Relaxed surfaces of NpN (Fm-3m)

Miller indices refer to the conventional cell with roughly a = 4.9 Å. A slab's termination, or an adsorbate's site, needn't be the most stable one. Unless it was free, the lattice is the bulk crystal's, which may come from another functional.

A (100) slab (4 N and 4 Np atoms, net moment 15.4 μB), relaxed in RPBE:
8
Lattice="3.4832 0 0 0 3.4832 0 0 0 22.689" pbc="T T F"
Np 1.742 1.742 7.633
N 0 0 7.808
N 1.742 1.742 9.904
Np 0 0 10.145
Np 1.742 1.742 12.544
N 0 0 12.785
N 1.742 1.742 14.881
Np 0 0 15.056

A (100) slab with H added as an adsorbate (1 H, 16 N and 16 Np atoms, net moment 42.4 μB), relaxed in RPBE with the first 16 atoms held:
33
Lattice="6.9665 0 0 0 6.9665 0 0 0 22.689" pbc="T T F"
Np 1.742 1.742 6.383
Np 5.225 1.742 6.383
Np 1.742 5.225 6.383
Np 5.225 5.225 6.383
N 0 0 6.558
N 3.483 0 6.558
N 0 3.483 6.558
N 3.483 3.483 6.558
N 1.742 1.742 8.654
N 5.225 1.742 8.654
N 1.742 5.225 8.654
N 5.225 5.225 8.654
Np 0 0 8.895
Np 3.483 0 8.895
Np 0 3.483 8.895
Np 3.483 3.483 8.895
Np 1.71 1.742 11.315
Np 5.257 1.742 11.315
Np 1.724 5.225 11.26
Np 5.242 5.225 11.26
N 3.483 0.016 11.418
N 0 3.496 11.394
N 3.483 3.467 11.418
N 0 6.953 11.394
N 1.876 5.225 13.549
N 5.091 5.225 13.549
Np 3.483 0.014 13.713
N 1.813 1.742 13.707
N 5.153 1.742 13.707
Np 3.483 3.47 13.713
Np 0 3.572 13.837
Np 0 6.878 13.837
H 0 5.225 15.46

A (100) slab with N added as an adsorbate (17 N and 16 Np atoms, net moment 59 μB), relaxed in RPBE with the first 16 atoms held:
33
Lattice="6.9665 0 0 0 6.9665 0 0 0 22.689" pbc="T T F"
Np 1.742 1.742 6.383
Np 5.225 1.742 6.383
Np 1.742 5.225 6.383
Np 5.225 5.225 6.383
N 0 0 6.558
N 3.483 0 6.558
N 0 3.483 6.558
N 3.483 3.483 6.558
N 1.742 1.742 8.654
N 5.225 1.742 8.654
N 1.742 5.225 8.654
N 5.225 5.225 8.654
Np 0 0 8.895
Np 3.483 0 8.895
Np 0 3.483 8.895
Np 3.483 3.483 8.895
Np 1.728 5.225 11.272
Np 5.238 5.225 11.272
Np 1.709 1.742 11.364
Np 5.258 1.742 11.364
N 3.483 0.031 11.502
N 0 3.499 11.526
N 3.483 3.452 11.502
N 0 6.951 11.526
N 1.924 5.225 13.441
N 5.042 5.225 13.441
N 1.849 1.742 13.663
N 5.117 1.742 13.663
Np 3.483 3.487 13.791
Np 3.483 6.963 13.791
Np 0 3.613 13.984
Np 0 6.837 13.984
N 0 5.225 15.314

A (100) slab (16 N and 16 Np atoms, net moment 61.7 μB), relaxed in RPBE with the first 16 atoms held:
32
Lattice="6.9665 0 0 0 6.9665 0 0 0 22.689" pbc="T T F"
Np 1.742 1.742 6.383
Np 5.225 1.742 6.383
Np 1.742 5.225 6.383
Np 5.225 5.225 6.383
N 0 0 6.558
N 3.483 0 6.558
N 0 3.483 6.558
N 3.483 3.483 6.558
N 1.742 1.742 8.654
N 5.225 1.742 8.654
N 1.742 5.225 8.654
N 5.225 5.225 8.654
Np 0 0 8.895
Np 3.483 0 8.895
Np 0 3.483 8.895
Np 3.483 3.483 8.895
Np 1.741 1.742 11.3
Np 5.226 1.742 11.3
Np 1.742 5.225 11.3
Np 5.224 5.225 11.3
N 3.483 0.002 11.531
N 0 3.485 11.532
N 3.483 3.481 11.531
N 0 6.965 11.532
N 1.742 1.742 13.634
N 5.224 1.742 13.634
N 1.741 5.225 13.632
N 5.226 5.225 13.632
Np 3.483 0.003 13.811
Np 0 3.487 13.81
Np 3.483 3.48 13.811
Np 0 6.963 13.81
